Relaxed point defects in Ga7AlSb8 (F-43m)

Each is one defect in a periodic cell, named by the atoms that it adds and removes. Nearby atoms may have rearranged, and its site needn't be the most stable one. Unless it was free, the lattice is the bulk crystal's, which may come from another functional.

Hf in place of one Ga atom (Al4Ga27HfSb32, charge +1), loosely relaxed in r2SCAN+rVV10:
64
Lattice="0 12.2223 0 -12.2223 0 0 0 0 12.2223" pbc="T T T"
Al -0.003 6.109 0
Sb -1.618 1.442 1.395
Sb -7.629 1.54 1.521
Sb -10.667 4.575 1.537
Sb -4.595 4.586 1.522
Sb -7.637 7.644 1.503
Sb -1.527 7.656 1.522
Sb -10.691 10.676 1.523
Sb -4.597 10.663 1.517
Ga -3.103 6.168 3.018
Ga -6.118 9.152 3.044
Ga -9.112 12.176 3.013
Hf -0.078 2.971 3.134
Ga -6.108 3.053 3.054
Ga -9.136 6.145 3.064
Ga 0 9.161 3.057
Ga -3.097 12.182 3.051
Sb -4.581 1.532 4.578
Sb -7.629 4.588 4.569
Sb -10.683 7.652 4.586
Sb -4.594 7.663 4.586
Sb -7.611 10.684 4.582
Sb -1.522 10.696 4.565
Sb -10.557 1.446 4.665
Sb -1.616 4.712 4.668
Ga -6.096 0.002 6.107
Ga -3.098 3.059 6.15
Al -6.11 6.117 6.115
Ga -9.153 9.179 6.108
Ga -3.051 9.186 6.096
Al -12.217 12.186 6.145
Ga -9.112 3.099 6.155
Ga -12.186 6.161 6.157
Sb -7.613 1.528 7.644
Sb -1.525 1.542 7.635
Sb -7.637 7.655 7.64
Sb -1.528 7.669 7.642
Sb -4.576 10.697 7.635
Sb -10.69 4.587 7.656
Sb -4.596 4.593 7.67
Sb -10.678 10.667 7.665
Ga -3.051 0.011 9.148
Ga -9.151 0 9.152
Ga 0 3.05 9.166
Ga -6.121 3.066 9.178
Ga -9.158 6.132 9.16
Ga -3.044 6.128 9.158
Ga -12.207 9.15 9.181
Ga -6.102 9.171 9.16
Sb -10.682 1.525 10.678
Sb -4.596 1.525 10.666
Sb -7.637 4.607 10.69
Sb -1.525 4.588 10.671
Sb -10.686 7.63 10.701
Sb -4.574 7.647 10.687
Sb -7.637 10.692 10.676
Sb -1.527 10.688 10.663
Ga -9.137 3.047 12.188
Ga -3.103 3.093 12.158
Ga -6.1 6.124 12.209
Ga -9.159 9.172 12.2
Ga -3.044 9.175 12.207
Ga -12.185 12.176 12.17
Al -6.11 12.218 12.214

Hf in place of one Ga atom (Al4Ga27HfSb32, atomic moments summing to 0.6 μB), relaxed in r2SCAN+rVV10:
64
Lattice="0 12.2223 0 -12.2223 0 0 0 0 12.2223" pbc="T T T"
Sb -1.601 1.433 1.421
Sb -7.626 1.533 1.519
Sb -10.615 4.625 1.482
Sb -4.585 4.593 1.518
Sb -1.529 7.644 1.527
Sb -7.623 7.655 1.503
Sb -10.681 10.692 1.525
Sb -4.597 10.661 1.513
Ga -6.103 3.058 3.044
Ga -9.123 6.145 3.048
Ga -12.216 9.164 3.045
Ga -6.107 9.153 3.04
Ga -9.12 12.197 3.044
Ga -3.096 12.187 3.031
Hf -0.046 3.033 3.068
Ga -3.088 6.146 3.052
Sb -10.593 1.481 4.63
Sb -4.577 1.535 4.573
Sb -7.624 4.589 4.569
Sb -10.679 7.65 4.576
Sb -4.593 7.665 4.581
Sb -7.596 10.686 4.57
Sb -1.523 10.701 4.554
Sb -1.593 4.682 4.674
Ga -6.089 0.006 6.102
Ga -9.12 3.07 6.132
Ga -3.095 3.076 6.141
Al -6.108 6.121 6.112
Ga -12.188 6.153 6.144
Ga -9.148 9.186 6.094
Ga -3.041 9.185 6.088
Al -12.215 12.213 6.116
Sb -7.599 1.538 7.64
Sb -1.526 1.55 7.628
Sb -10.682 4.585 7.64
Sb -7.641 7.659 7.637
Sb -1.519 7.668 7.637
Sb -10.676 10.69 7.639
Sb -4.563 10.704 7.628
Sb -4.596 4.596 7.666
Ga -9.149 0.013 9.143
Ga -3.042 0.019 9.151
Ga -12.217 3.057 9.16
Ga -6.106 3.066 9.172
Ga -9.159 6.124 9.159
Ga -3.034 6.12 9.154
Ga -12.2 9.17 9.158
Ga -6.094 9.175 9.152
Sb -10.678 1.531 10.68
Sb -4.593 1.531 10.667
Sb -7.62 4.602 10.677
Sb -1.526 4.582 10.68
Sb -10.686 7.648 10.684
Sb -4.566 7.646 10.682
Sb -7.637 10.694 10.668
Sb -1.517 10.69 10.663
Ga -9.122 3.057 12.186
Ga -3.089 3.065 12.182
Al -12.216 6.122 12.208
Ga -6.095 6.125 12.206
Ga -9.159 9.176 12.203
Ga -3.035 9.172 12.211
Ga -12.188 12.186 12.179
Al -6.107 12.217 12.21

Hf in place of one Ga atom (Al4Ga27HfSb32, charge -1, atomic moments summing to 1.1 μB), relaxed in r2SCAN+rVV10:
64
Lattice="0 12.2223 0 -12.2223 0 0 0 0 12.2223" pbc="T T T"
Ga -6.091 6.12 0.006
Ga -9.157 9.175 0.014
Ga -3.035 9.17 0.002
Al -6.114 12.214 0.006
Sb -7.633 1.535 1.538
Sb -1.596 1.467 1.487
Sb -4.573 4.592 1.538
Sb -10.595 4.667 1.452
Sb -7.618 7.649 1.528
Sb -1.529 7.645 1.544
Sb -10.68 10.701 1.539
Sb -4.599 10.653 1.522
Hf -12.221 3.069 3.048
Ga -3.103 12.191 3.039
Ga -6.103 3.061 3.062
Ga -9.136 6.148 3.071
Ga -3.077 6.137 3.082
Ga -12.217 9.171 3.062
Ga -6.105 9.153 3.059
Ga -9.123 12.193 3.077
Sb -10.601 1.481 4.648
Sb -4.572 1.539 4.585
Sb -7.63 4.588 4.587
Sb -10.692 7.65 4.593
Sb -4.591 7.664 4.601
Sb -7.598 10.677 4.592
Sb -1.536 10.699 4.569
Sb -1.592 4.632 4.652
Ga -6.094 0.008 6.12
Al -6.112 6.118 6.131
Ga 0.001 6.125 6.139
Ga -9.173 9.183 6.113
Ga -3.038 9.179 6.118
Al -0.012 12.22 6.126
Ga -9.123 3.057 6.152
Ga -3.1 3.084 6.153
Sb -1.535 1.555 7.648
Sb -10.678 4.593 7.649
Sb -7.649 7.662 7.65
Sb -10.697 10.696 7.648
Sb -4.565 10.707 7.646
Sb -7.602 1.536 7.668
Sb -4.593 4.605 7.689
Sb -1.506 7.668 7.653
Ga -9.176 0.013 9.162
Ga -3.04 0.014 9.175
Ga -12.216 3.066 9.175
Ga -6.103 3.07 9.188
Ga -9.157 6.117 9.181
Ga -3.036 6.129 9.177
Ga -12.207 9.175 9.174
Ga -6.104 9.179 9.17
Sb -10.695 1.53 10.697
Sb -4.594 1.531 10.688
Sb -7.615 4.598 10.698
Sb -1.532 4.581 10.698
Sb -10.68 7.665 10.689
Sb -4.568 7.655 10.696
Sb -7.651 10.699 10.682
Sb -1.51 10.691 10.679
Ga -9.134 3.051 12.194
Ga -3.078 3.052 12.214
Al -12.214 6.141 12.203
Ga 0 12.201 12.219

Hf in place of one Ga atom (Al4Ga27HfSb32, charge +1), loosely relaxed in HSE06:
64
Lattice="0 12.2223 0 -12.2223 0 0 0 0 12.2223" pbc="T T T"
Sb -1.601 1.457 1.412
Sb -7.627 1.538 1.517
Sb -10.676 4.581 1.529
Sb -4.594 4.588 1.522
Sb -7.636 7.643 1.515
Sb -1.521 7.653 1.521
Sb -10.689 10.68 1.522
Sb -4.592 10.674 1.521
Ga -3.097 6.164 3.018
Ga -6.114 9.157 3.047
Ga -9.116 12.182 3.013
Hf -0.062 2.988 3.119
Ga -6.109 3.057 3.051
Ga -9.142 6.136 3.064
Ga 0.001 9.166 3.053
Ga -3.09 12.189 3.054
Sb -4.582 1.535 4.575
Sb -7.625 4.591 4.57
Sb -10.684 7.652 4.577
Sb -4.593 7.656 4.587
Sb -7.619 10.684 4.582
Sb -1.522 10.698 4.569
Sb -10.578 1.454 4.655
Sb -1.599 4.694 4.652
Ga -6.101 0.004 6.106
Ga -9.116 3.098 6.148
Ga -3.09 3.055 6.144
Al -6.109 6.115 6.115
Ga -12.183 6.157 6.149
Ga -9.159 9.174 6.11
Ga -3.05 9.18 6.1
Al 0 12.189 6.142
Sb -7.62 1.528 7.646
Sb -1.522 1.54 7.634
Sb -7.636 7.649 7.638
Sb -1.526 7.658 7.643
Sb -4.578 10.7 7.632
Sb -10.689 4.588 7.652
Sb -4.592 4.589 7.658
Sb -10.685 10.675 7.657
Ga -9.158 -0.001 9.158
Ga -3.05 0.009 9.152
Ga -12.221 3.055 9.165
Ga -6.115 3.062 9.174
Ga -9.161 6.128 9.166
Ga -3.048 6.12 9.161
Ga -12.21 9.154 9.177
Ga -6.104 9.171 9.16
Sb -10.684 1.533 10.679
Sb -4.594 1.523 10.675
Sb -7.636 4.595 10.688
Sb -1.521 4.589 10.678
Sb -10.694 7.631 10.701
Sb -4.577 7.643 10.688
Sb -7.636 10.694 10.682
Sb -1.526 10.687 10.673
Ga -9.142 3.046 12.195
Ga -3.097 3.093 12.165
Ga -6.108 6.12 12.212
Al -0.006 6.111 12.221
Ga -9.16 9.167 12.204
Ga -3.048 9.171 12.212
Ga -12.183 12.182 12.174
Al -6.109 12.216 12.217

Hf in place of one Ga atom (Al4Ga27HfSb32, atomic moments summing to 0.6 μB), relaxed in HSE06:
64
Lattice="0 12.2223 0 -12.2223 0 0 0 0 12.2223" pbc="T T T"
Sb -1.606 1.43 1.435
Sb -7.628 1.529 1.52
Sb -10.617 4.631 1.477
Sb -4.583 4.587 1.524
Sb -1.528 7.64 1.53
Sb -7.624 7.653 1.512
Sb -10.683 10.693 1.528
Sb -4.604 10.663 1.515
Ga -6.11 3.058 3.049
Ga -12.22 9.167 3.048
Ga -6.114 9.157 3.049
Ga -3.101 12.182 3.039
Hf -0.042 3.04 3.064
Ga -9.127 6.14 3.051
Ga -3.09 6.145 3.06
Ga -9.126 12.199 3.052
Sb -10.604 1.475 4.638
Sb -4.581 1.533 4.574
Sb -7.627 4.59 4.578
Sb -10.683 7.647 4.575
Sb -4.602 7.659 4.588
Sb -7.611 10.685 4.581
Sb -1.527 10.699 4.564
Sb -1.601 4.674 4.674
Ga -6.094 0.002 6.106
Ga -9.125 3.063 6.133
Ga -3.097 3.068 6.144
Ga -12.193 6.148 6.141
Al -6.114 6.116 6.119
Ga -9.161 9.179 6.103
Ga -3.047 9.176 6.096
Al -0.002 12.209 6.12
Sb -7.611 1.528 7.645
Sb -1.528 1.542 7.631
Sb -10.685 4.583 7.64
Sb -7.643 7.652 7.639
Sb -1.523 7.658 7.642
Sb -10.69 10.69 7.641
Sb -4.57 10.7 7.633
Sb -4.6 4.592 7.664
Ga -9.161 0.005 9.152
Ga -3.047 0.014 9.158
Ga -12.22 3.058 9.163
Ga -6.111 3.059 9.172
Ga -9.166 6.121 9.165
Ga -3.043 6.113 9.163
Ga -12.209 9.168 9.164
Ga -6.102 9.171 9.158
Sb -10.682 1.534 10.684
Sb -4.601 1.523 10.675
Sb -7.623 4.595 10.678
Sb -1.527 4.579 10.689
Sb -10.697 7.643 10.689
Sb -4.574 7.643 10.687
Sb -7.642 10.691 10.678
Sb -1.523 10.689 10.674
Ga -9.126 3.057 12.192
Ga -3.089 3.054 12.187
Ga -6.101 6.116 12.214
Al -0.001 6.119 12.212
Ga -9.165 9.168 12.21
Ga -3.043 9.167 12.218
Ga -12.192 12.189 12.184
Al -6.115 12.212 12.215

Hf in place of one Ga atom (Al4Ga27HfSb32, charge -1, atomic moments summing to 1.1 μB), relaxed in HSE06:
64
Lattice="0 12.2223 0 -12.2223 0 0 0 0 12.2223" pbc="T T T"
Al -6.115 0 0.005
Ga -6.098 6.111 0.014
Ga -9.164 9.175 0.013
Ga -3.04 9.172 0.004
Ga -0.017 12.211 0.005
Sb -10.599 4.673 1.449
Sb -7.632 1.532 1.539
Sb -1.582 1.484 1.503
Sb -4.57 4.588 1.538
Sb -1.526 7.644 1.542
Sb -7.616 7.657 1.533
Sb -10.686 10.705 1.539
Sb -4.6 10.67 1.523
Ga -3.092 12.201 3.037
Hf -12.189 3.067 3.053
Ga -6.105 3.063 3.06
Ga -9.134 6.144 3.063
Ga -3.068 6.13 3.085
Ga -12.213 9.17 3.061
Ga -6.101 9.162 3.064
Ga -9.136 12.204 3.08
Sb -4.578 1.539 4.586
Sb -7.631 4.587 4.591
Sb -1.577 4.621 4.638
Sb -10.695 7.639 4.594
Sb -4.588 7.659 4.597
Sb -7.608 10.684 4.589
Sb -1.528 10.705 4.572
Sb -10.619 1.474 4.653
Ga -6.095 0.009 6.117
Ga -9.135 3.05 6.144
Ga -3.088 3.088 6.143
Al -6.114 6.12 6.124
Ga -0.016 6.119 6.136
Ga -9.17 9.176 6.109
Ga -3.04 9.181 6.113
Al -0.003 12.216 6.131
Sb -1.528 1.552 7.642
Sb -10.684 4.589 7.645
Sb -7.643 7.655 7.65
Sb -10.69 10.697 7.649
Sb -4.566 10.706 7.647
Sb -7.607 1.538 7.662
Sb -4.598 4.603 7.674
Sb -1.511 7.669 7.657
Ga -9.171 0.017 9.167
Ga -3.04 0.017 9.171
Ga -12.214 3.064 9.175
Ga -6.1 3.064 9.183
Ga -9.164 6.117 9.176
Ga -3.041 6.124 9.174
Ga -12.206 9.177 9.17
Ga -6.103 9.178 9.171
Sb -10.695 1.531 10.707
Sb -4.591 1.531 10.691
Sb -7.618 4.593 10.69
Sb -1.527 4.586 10.701
Sb -4.576 7.646 10.703
Sb -10.689 7.661 10.691
Sb -7.646 10.699 10.692
Sb -1.512 10.69 10.679
Ga -3.068 3.044 12.217
Ga -9.133 3.058 12.202
Al -12.214 6.139 12.208

Si in place of one Ga atom (Al4Ga27Sb32Si, charge -1), loosely relaxed in r2SCAN+rVV10:
64
Lattice="0 12.2223 0 -12.2223 0 0 0 0 12.2223" pbc="T T T"
Al -6.133 0.017 0.023
Ga -3.099 3.115 0.01
Ga -9.182 3.156 0.013
Ga -6.124 6.114 0.012
Al -0.056 6.097 0.03
Ga -9.206 9.189 0.03
Ga -3.048 9.191 0.01
Sb -7.685 1.547 1.539
Sb -1.558 1.548 1.497
Sb -7.672 7.629 1.53
Sb -4.57 10.715 1.543
Sb -10.778 4.589 1.638
Sb -4.591 4.63 1.582
Sb -1.585 7.634 1.56
Sb -10.722 10.73 1.559
Si -11.264 2.056 2.096
Ga -6.079 9.133 3.04
Ga -0.003 9.139 3.049
Ga -3.052 0.031 3.086
Ga -6.114 3.034 3.052
Ga -9.19 6.127 3.115
Ga -9.145 12.206 3.125
Ga -2.998 6.054 3.182
Sb -1.316 4.434 4.363
Sb -10.675 1.546 4.61
Sb -4.56 1.575 4.623
Sb -7.637 4.579 4.588
Sb -10.735 7.63 4.641
Sb -4.573 7.637 4.598
Sb -7.582 10.653 4.585
Sb -1.539 10.677 4.575
Ga -2.964 3.201 6.022
Ga -6.113 0.015 6.106
Al -0.032 0.012 6.108
Ga -9.189 3.116 6.142
Ga -0.128 6.04 6.053
Al -6.124 6.126 6.133
Ga -9.176 9.189 6.105
Ga -3.081 9.19 6.129
Sb -7.655 1.547 7.63
Sb -1.572 1.571 7.615
Sb -4.556 4.597 7.634
Sb -1.539 7.64 7.62
Sb -10.689 10.715 7.645
Sb -10.745 4.629 7.652
Sb -7.671 7.662 7.654
Sb -4.607 10.722 7.665
Ga -6.084 3.066 9.137
Ga -12.206 9.134 9.137
Ga -9.185 0.033 9.184
Ga -3.056 0.019 9.172
Ga -0.005 3.031 9.159
Ga -9.182 6.123 9.182
Ga -3.068 6.143 9.178
Ga -6.131 9.178 9.186
Sb -1.53 10.657 10.637
Sb -10.705 1.546 10.734
Sb -4.588 1.544 10.708
Sb -7.616 4.588 10.669
Sb -1.548 4.576 10.674
Sb -10.709 7.624 10.731
Sb -4.595 7.658 10.725
Sb -7.671 10.7 10.709
Ga -0.063 12.203 12.2

Si in place of one Ga atom (Al8Ga55Sb64Si, charge +1), relaxed in r2SCAN+rVV10:
128
Lattice="-12.2223 0 12.2223 0 12.2223 12.2223 -12.2223 12.2223 0" pbc="T T T"
Si -0.002 -0.001 0.001
Sb -1.519 1.513 1.517
Sb -4.579 4.574 1.532
Sb -7.646 7.641 1.534
Sb -10.711 10.704 1.518
Ga -3.056 6.114 3.056
Sb -4.578 1.528 4.578
Sb -7.642 4.577 4.583
Sb -1.533 4.574 4.577
Sb -10.688 7.639 4.581
Sb -4.579 7.64 4.579
Sb -13.756 10.685 4.597
Sb -7.643 10.685 4.58
Sb -10.687 13.755 4.591
Al -6.113 6.114 6.112
Ga -9.169 9.167 6.119
Al -12.225 12.227 6.122
Ga -15.279 15.276 6.117
Ga -12.22 18.333 6.112
Sb -7.647 1.526 7.647
Sb -10.692 4.573 7.646
Sb -4.584 4.577 7.641
Sb -13.749 7.639 7.641
Sb -7.646 7.64 7.646
Sb -1.536 7.64 7.644
Sb -16.806 10.694 7.641
Sb -10.693 10.689 7.644
Sb -4.581 10.686 7.644
Sb -7.643 13.745 7.642
Sb -10.699 16.801 7.641
Sb -13.761 13.755 7.651
Ga -9.169 6.113 9.17
Ga -12.222 9.169 9.17
Ga -6.118 9.167 9.171
Ga -15.278 12.219 9.172
Ga -9.171 12.219 9.171
Ga -18.33 15.275 9.167
Ga -12.225 15.274 9.171
Ga -15.279 18.324 9.169
Sb -10.709 1.514 10.706
Sb -13.757 4.593 10.69
Sb -7.647 4.573 10.692
Sb -16.805 7.639 10.698
Sb -10.688 7.644 10.688
Sb -4.58 7.64 10.691
Sb -19.854 10.686 10.691
Sb -13.749 10.693 10.698
Sb -7.646 10.687 10.692
Sb -1.52 10.704 10.708
Sb -10.696 13.747 10.695
Sb -16.799 13.754 10.688
Sb -4.593 13.757 10.686
Sb -13.757 16.795 10.692
Sb -7.643 16.802 10.698
Sb -10.689 19.853 10.688
Al -12.225 6.125 12.223
Ga -15.277 9.171 12.224
Ga -9.171 9.169 12.223
Al -18.328 12.227 12.222
Ga -12.223 12.224 12.222
Al -6.124 12.228 12.224
Ga -15.277 15.273 12.223
Ga -9.172 15.275 12.224
Ga -18.335 18.333 12.227
Al -12.226 18.327 12.222
Ga -6.113 18.334 12.219
Ga -21.388 15.281 12.254
Ga -15.287 21.382 12.255
Sb -7.642 7.638 13.748
Sb -10.698 10.693 13.749
Sb -16.806 16.802 13.748
Sb -10.691 4.592 13.755
Sb -13.76 7.645 13.759
Sb -16.804 10.689 13.753
Sb -4.598 10.687 13.755
Sb -13.751 13.746 13.75
Sb -19.856 13.755 13.76
Sb -7.652 13.755 13.76
Sb -10.694 16.797 13.753
Sb -13.761 19.85 13.761
Ga -18.328 9.166 15.276
Ga -12.224 9.17 15.276
Ga -21.385 12.248 15.285
Ga -15.276 12.219 15.275
Ga -9.173 12.219 15.277
Ga -24.415 15.282 15.282
Ga -18.329 15.285 15.286
Ga -12.222 15.274 15.276
Ga -6.117 15.276 15.279
Ga -21.384 18.338 15.286
Ga -15.289 18.326 15.288
Ga -9.169 18.323 15.277
Ga -18.339 21.381 15.286
Ga -12.254 21.38 15.288
Ga -15.284 24.409 15.284
Sb -10.699 7.639 16.804
Sb -13.756 10.688 16.801
Sb -7.641 10.694 16.805
Sb -16.804 13.745 16.803
Sb -10.689 13.755 16.798
Sb -19.865 16.801 16.804
Sb -13.748 16.802 16.804
Sb -16.804 19.863 16.803
Ga -15.278 9.167 18.328
Ga -18.335 12.229 18.334
Al -12.225 12.226 18.325
Ga -6.112 12.22 18.334
Ga -21.383 15.285 18.34
Ga -15.288 15.286 18.328
Ga -9.168 15.275 18.33
Al -18.338 18.337 18.335
Ga -12.228 18.333 18.335
Ga -21.385 21.383 18.329
Ga -15.288 21.38 18.34
Sb -10.694 10.686 19.851
Sb -13.762 13.756 19.854
Sb -16.806 16.803 19.862
Sb -19.869 19.865 19.868
Ga -15.286 12.25 21.384
Ga -18.34 15.287 21.381
Ga -12.256 15.283 21.385
Ga -21.385 18.327 21.384
Ga -15.287 18.338 21.382
Ga -24.419 21.384 21.385
Ga -18.33 21.382 21.384
Ga -21.388 24.41 21.386
Ga -15.284 15.283 24.415
Ga -21.387 21.385 24.417

Si in place of one Ga atom (Al4Ga27Sb32Si, charge +1), relaxed in HSE06:
64
Lattice="0 12.2223 0 -12.2223 0 0 0 0 12.2223" pbc="T T T"
Ga -9.163 3.058 0.019
Ga -6.112 6.112 0.002
Al -0.007 6.106 0.003
Ga -3.059 9.165 0.028
Al -6.115 12.215 0.003
Sb -7.634 1.532 1.526
Sb -1.508 1.504 1.505
Sb -10.689 4.588 1.526
Sb -4.575 4.572 1.524
Sb -7.652 7.648 1.524
Sb -1.538 7.628 1.534
Sb -10.719 10.714 1.505
Sb -4.593 10.685 1.535
Ga -9.17 0.031 3.051
Ga -12.191 3.053 3.051
Ga -6.109 3.057 3.053
Ga -9.164 6.112 3.054
Ga -3.066 6.106 3.062
Ga -6.118 9.157 3.061
Ga -0.031 9.162 3.054
Ga -3.058 12.191 3.056
Sb -10.699 1.524 4.591
Sb -4.576 1.528 4.573
Sb -7.641 4.58 4.574
Sb -1.528 4.572 4.569
Sb -10.694 7.645 4.573
Sb -4.591 7.633 4.586
Sb -7.651 10.695 4.57
Sb -1.537 10.683 4.589
Ga -9.165 3.058 6.103
Ga -3.059 3.06 6.106
Al -6.118 6.104 6.113
Ga -0.005 6.11 6.107
Ga -9.164 9.163 6.105
Ga -3.067 9.158 6.113
Ga -6.111 12.218 6.107
Al -0.007 12.214 6.111
Sb -7.644 1.532 7.639
Sb -1.531 1.533 7.63
Sb -10.69 4.58 7.639
Sb -4.58 4.583 7.638
Sb -7.64 7.643 7.637
Sb -1.528 7.648 7.646
Sb -10.69 10.69 7.63
Sb -4.575 10.695 7.647
Ga -3.057 0.033 9.166
Ga -6.11 3.058 9.159
Ga -0.024 3.058 9.158
Ga -9.164 6.115 9.16
Ga -3.057 6.113 9.161
Ga -12.193 9.166 9.166
Ga -6.109 9.164 9.161
Ga -9.165 12.197 9.159
Sb -10.717 1.506 10.713
Sb -4.598 1.525 10.694
Sb -7.643 4.58 10.686
Sb -1.53 4.587 10.685
Sb -10.699 7.626 10.694
Sb -4.576 7.646 10.692
Sb -7.635 10.691 10.685
Sb -1.508 10.715 10.716
Si -0.001 0 12.219
Ga -3.057 3.053 12.186
Ga -9.171 9.167 12.186

Si in place of one Ga atom (Al4Ga27Sb32Si, charge -1), relaxed in HSE06:
64
Lattice="0 12.2223 0 -12.2223 0 0 0 0 12.2223" pbc="T T T"
Al -0.001 6.1 0.001
Ga -9.142 9.151 0.048
Ga -3.058 9.186 0.023
Al -6.119 12.205 0.008
Ga -3.004 3.002 0.104
Ga -9.193 3.062 0.055
Sb -1.339 1.394 1.338
Sb -7.638 1.533 1.546
Sb -4.566 4.576 1.549
Sb -7.587 7.606 1.531
Sb -1.535 7.64 1.533
Sb -10.676 10.706 1.548
Sb -10.717 4.589 1.577
Sb -4.56 10.731 1.558
Ga -2.978 0.129 2.979
Ga -0.104 3.001 3.003
Ga -9.188 0.054 3.092
Ga -6.122 3.077 3.073
Ga -9.169 6.134 3.059
Ga -3.078 6.141 3.078
Ga -6.104 9.183 3.051
Ga -0.025 9.185 3.057
Sb -4.57 1.547 4.569
Sb -10.739 1.565 4.599
Sb -7.662 4.598 4.596
Sb -1.549 4.576 4.565
Sb -10.697 7.661 4.59
Sb -4.608 7.664 4.607
Sb -7.653 10.709 4.581
Sb -1.556 10.731 4.561
Ga -6.088 0.006 6.088
Ga -9.178 3.062 6.122
Ga -3.075 3.078 6.121
Ga -12.22 6.076 6.081
Al -6.133 6.121 6.132
Ga -9.181 9.194 6.131
Ga -3.052 9.184 6.103
Al -0.007 12.206 6.119
Sb -7.617 1.53 7.616
Sb -1.548 1.534 7.636
Sb -1.533 7.604 7.585
Sb -10.707 4.575 7.668
Sb -4.597 4.599 7.662
Sb -7.662 7.65 7.661
Sb -10.701 10.711 7.674
Sb -4.581 10.709 7.653
Ga -0.051 9.148 9.139
Ga -9.183 0.084 9.183
Ga -3.092 0.054 9.188
Ga -6.122 3.061 9.177
Ga -0.056 3.061 9.192
Ga -9.198 6.131 9.198
Ga -3.059 6.133 9.17
Ga -6.131 9.193 9.18
Sb -4.599 1.565 10.74
Sb -7.668 4.574 10.706
Sb -1.576 4.589 10.717
Sb -10.716 7.674 10.715
Sb -4.59 7.661 10.696
Sb -7.673 10.711 10.699
Sb -1.548 10.705 10.674
Sb -10.78 1.53 10.781
Si -11.28 11.233 11.28
Ga -6.082 6.077 12.22

Si in place of one Ga atom (Al4Ga27Sb32Si, atomic moments summing to 0.5 μB), relaxed in HSE06:
64
Lattice="0 12.2223 0 -12.2223 0 0 0 0 12.2223" pbc="T T T"
Ga -9.172 3.05 0.02
Ga -6.118 6.105 0.006
Al -0.009 6.104 0.005
Ga -3.051 9.172 0.011
Al -6.118 12.213 0.004
Si -0.023 12.199 0.02
Sb -7.636 1.532 1.531
Sb -1.505 1.536 1.5
Sb -10.689 4.587 1.531
Sb -4.571 4.585 1.521
Sb -1.534 7.638 1.53
Sb -7.638 7.651 1.522
Sb -10.687 10.717 1.5
Sb -4.584 10.688 1.531
Ga -0.015 9.17 3.047
Ga -3.051 12.207 3.048
Ga -9.168 0.02 3.062
Ga -12.203 3.055 3.062
Ga -6.104 3.059 3.053
Ga -9.162 6.117 3.053
Ga -3.065 6.109 3.06
Ga -6.114 9.158 3.06
Sb -10.698 1.525 4.591
Sb -4.576 1.527 4.573
Sb -7.643 4.579 4.575
Sb -1.527 4.585 4.567
Sb -10.695 7.646 4.572
Sb -4.589 7.634 4.584
Sb -7.638 10.696 4.568
Sb -1.534 10.688 4.581
Ga -9.169 3.054 6.11
Ga -3.058 3.061 6.101
Al -6.119 6.104 6.114
Ga -0.011 6.105 6.113
Ga -9.163 9.164 6.101
Ga -3.065 9.158 6.109
Ga -6.117 12.212 6.113
Al -0.009 12.214 6.114
Sb -7.645 1.531 7.64
Sb -1.536 1.533 7.631
Sb -10.692 4.579 7.64
Sb -4.58 4.581 7.639
Sb -7.642 7.643 7.639
Sb -1.526 7.651 7.634
Sb -10.69 10.687 7.631
Sb -4.571 10.696 7.634
Ga -3.067 0.022 9.163
Ga -0.024 3.049 9.168
Ga -6.116 3.054 9.164
Ga -9.169 6.108 9.164
Ga -3.057 6.118 9.159
Ga -12.202 9.156 9.163
Ga -6.104 9.164 9.159
Ga -9.173 12.198 9.169
Sb -10.729 1.493 10.727
Sb -4.597 1.525 10.694
Sb -7.645 4.579 10.687
Sb -1.535 4.587 10.685
Sb -10.699 7.627 10.693
Sb -4.575 7.646 10.693
Sb -7.636 10.686 10.685
Sb -1.504 10.719 10.683
Ga -3.067 3.056 12.196
Ga -9.168 9.155 12.197

Sn in place of one Al atom (Al3Ga28Sb32Sn, charge -1), loosely relaxed in r2SCAN+rVV10:
64
Lattice="0 12.2223 0 -12.2223 0 0 0 0 12.2223" pbc="T T T"
Ga -0.025 0.013 0.024
Ga -3.087 3.086 0.028
Ga -6.12 6.091 0.01
Ga -3.071 9.188 0.009
Sb -7.67 1.472 1.448
Sb -10.713 4.583 1.531
Sb -7.664 7.637 1.527
Sb -1.471 7.679 1.471
Sb -10.701 10.708 1.543
Sb -1.557 1.544 1.556
Sb -4.6 4.606 1.581
Sb -4.578 10.707 1.551
Ga -6.223 3.017 3.009
Ga -9.267 6.175 3.042
Ga -3.025 6.252 3.027
Ga -6.183 9.226 3.039
Ga -9.179 0.024 3.061
Ga -3.101 0.041 3.1
Ga -0.028 3.086 3.084
Ga -0.01 9.189 3.07
Sb -7.823 4.539 4.496
Sb -10.715 1.54 4.586
Sb -4.627 1.582 4.626
Sb -1.577 4.606 4.6
Sb -10.725 7.688 4.637
Sb -4.58 7.813 4.581
Sb -7.701 10.698 4.612
Sb -1.551 10.708 4.577
Sn -5.169 5.152 5.168
Ga -9.206 3.042 6.149
Ga -0.009 6.09 6.121
Al -12.181 12.174 6.106
Ga -6.115 12.2 6.114
Ga -3.008 3.017 6.22
Ga -9.09 9.074 6.224
Ga -3.041 9.229 6.182
Sb -7.391 7.454 7.388
Sb -7.652 1.514 7.65
Sb -10.656 10.666 7.646
Sb -1.449 1.472 7.669
Sb -10.671 4.625 7.678
Sb -1.529 7.637 7.662
Sb -4.612 10.7 7.702
Sb -4.497 4.537 7.821
Ga -9.055 6.253 9.054
Ga -6.225 9.073 9.087
Ga -9.191 0.004 9.19
Ga -3.06 0.024 9.178
Ga -6.15 3.04 9.204
Ga -12.216 3.076 9.174
Ga -12.22 9.182 9.177
Ga -3.043 6.174 9.264
Sb -10.719 1.545 10.719
Sb -4.587 1.54 10.714
Sb -7.676 4.625 10.67
Sb -1.533 4.583 10.713
Sb -10.66 7.648 10.659
Sb -4.637 7.687 10.723
Sb -7.646 10.665 10.655
Sb -1.542 10.707 10.701
Ga -9.174 3.076 12.215
Al -12.18 6.116 12.179
Ga -9.179 9.183 12.219
Al -6.107 12.174 12.18
